Relaxed crystal structures

CuIn3Sb2Te2 (P-4m2), relaxed in PBEsol:
{"group": "P-4m2", "cell": {"a": 4.511, "c": 12.616}, "sites": [["Cu", "1a", 0, 0, 0], ["In", "1d", 0, 0, 0.5], ["In", "2f", 0.5, 0.5, 0.2364], ["Sb", "2g", 0, 0.5, 0.3679], ["Te", "2g", 0, 0.5, 0.9002]]}

CuHgInTe3 (C222), relaxed in r2SCAN+rVV10:
{"group": "C222", "cell": {"a": 19.048, "b": 6.29, "c": 6.287}, "sites": [["Hg", "2a", 0, 0, 0], ["Hg", "2c", 0.5, 0, 0.5], ["Cu", "4e", 0.3285, 0, 0], ["In", "4f", 0.1687, 0, 0.5], ["Te", "8l", 0.0908, 0.2684, 0.2322], ["Te", "4k", 0.25, 0.25, 0.7805]]}
